Relaxed structures from a DFT study of a free-standing (100) film of 4 cation layers cut from polar orthorhombic (Pca21) Hf0.5Zr0.5O2; polar axis c, Hf and Zr in alternate planes, with 2 H2O taken up on each face per 26 Å² cell

They can include metastable forms, forms that only their symmetry keeps from distorting, and reference structures, such as a clean host or a free molecule. Many lattices were held, and may come from another functional. Learned potentials proposed many of the starting structures, and made any amorphous part.

A film (8 H, 4 Hf, 20 O and 4 Zr atoms), relaxed in r2SCAN+rVV10:
36
Lattice="5.0387 0 0 0 5.0614 0 0 0 27.1" pbc="T T F"
H 4.966 2.535 6.984
H 2.658 0.286 7.346
O 0.106 3.441 7.261
H 4.267 3.871 7.466
O 2.972 4.797 8.071
O 2.37 2.222 8.33
H 1.109 1.204 8.463
O 0.357 0.574 8.624
Zr 1.39 3.71 9.202
Hf 3.64 1.22 9.575
O 4.675 3.032 9.995
O 2.303 4.993 10.618
O 2.361 2.461 10.883
O 4.695 0.501 11.318
Zr 3.724 3.73 11.866
Hf 1.36 1.175 12.206
O 0.378 2.999 12.702
O 2.721 4.976 13.258
O 2.733 2.431 13.457
O 0.349 0.48 13.955
Zr 1.359 3.696 14.488
Hf 3.696 1.172 14.839
O 4.668 3.002 15.337
O 2.355 4.974 15.887
O 2.267 2.424 16.038
O 4.706 0.505 16.624
Zr 3.677 3.691 17.056
Hf 1.384 1.159 17.53
O 0.483 3.125 17.94
O 3.006 2.284 18.512
O 2.607 4.831 18.516
H 3.658 1.693 18.944
H 0.308 2.926 18.876
H 2.206 4.155 19.071
O 0.32 1.021 19.313
H 0.722 0.687 20.116

A film (8 H, 4 Hf, 20 O and 4 Zr atoms), relaxed in r2SCAN+rVV10:
36
Lattice="5.0387 0 0 0 5.0614 0 0 0 27.6" pbc="T T F"
H 0.828 3.409 7.015
O 0.361 3.581 7.835
H 2.301 1.704 8.06
H 3.662 4.284 8.25
H 0.336 0.543 8.314
O 2.673 2.35 8.669
O 3.015 4.878 8.677
O 0.477 0.677 9.263
Zr 1.37 3.711 9.647
Hf 3.666 1.188 10.139
O 4.675 3.071 10.53
O 2.275 4.984 11.168
O 2.346 2.443 11.296
O 4.685 0.523 11.831
Zr 3.709 3.717 12.345
Hf 1.373 1.178 12.703
O 0.392 3.021 13.188
O 2.739 4.982 13.769
O 2.744 2.433 13.912
O 0.366 0.497 14.448
Zr 1.361 3.702 14.968
Hf 3.7 1.172 15.326
O 4.665 3.012 15.816
O 2.354 4.977 16.384
O 2.268 2.424 16.508
O 4.708 0.506 17.104
Zr 3.677 3.692 17.536
Hf 1.389 1.156 18.013
O 0.487 3.124 18.42
O 3.011 2.279 18.986
O 2.61 4.829 19.006
H 3.664 1.689 19.418
H 0.314 2.926 19.357
H 2.213 4.149 19.559
O 0.319 1.025 19.792
H 0.689 0.638 20.585

A film (8 H, 4 Hf, 20 O and 4 Zr atoms), relaxed in r2SCAN+rVV10:
36
Lattice="5.0387 0 0 0 5.0614 0 0 0 27.5" pbc="T T F"
H 0.815 3.437 6.986
O 0.339 3.565 7.809
H 2.288 1.717 8.022
H 3.644 4.286 8.223
H 0.32 0.562 8.282
O 2.658 2.355 8.639
O 2.995 4.882 8.645
O 0.459 0.68 9.234
Zr 1.351 3.714 9.617
Hf 3.647 1.192 10.108
O 4.656 3.075 10.499
O 2.257 4.987 11.139
O 2.326 2.447 11.261
O 4.667 0.528 11.799
Zr 3.691 3.72 12.313
Hf 1.357 1.181 12.671
O 0.376 3.027 13.155
O 2.723 4.984 13.745
O 2.728 2.437 13.872
O 0.352 0.507 14.413
Zr 1.339 3.704 14.933
Hf 3.68 1.176 15.292
O 4.637 3.028 15.781
O 2.318 4.975 16.369
O 2.26 2.419 16.456
O 4.69 0.537 17.054
Zr 3.639 3.704 17.501
Hf 1.362 1.183 17.981
O 0.496 3.142 18.335
O 2.979 2.314 18.954
O 2.583 4.873 18.976
H 0.805 3.56 19.15
H 3.753 1.837 19.328
H 3.272 0.12 19.589
O 0.107 0.764 19.656
H 0.54 0.762 20.514
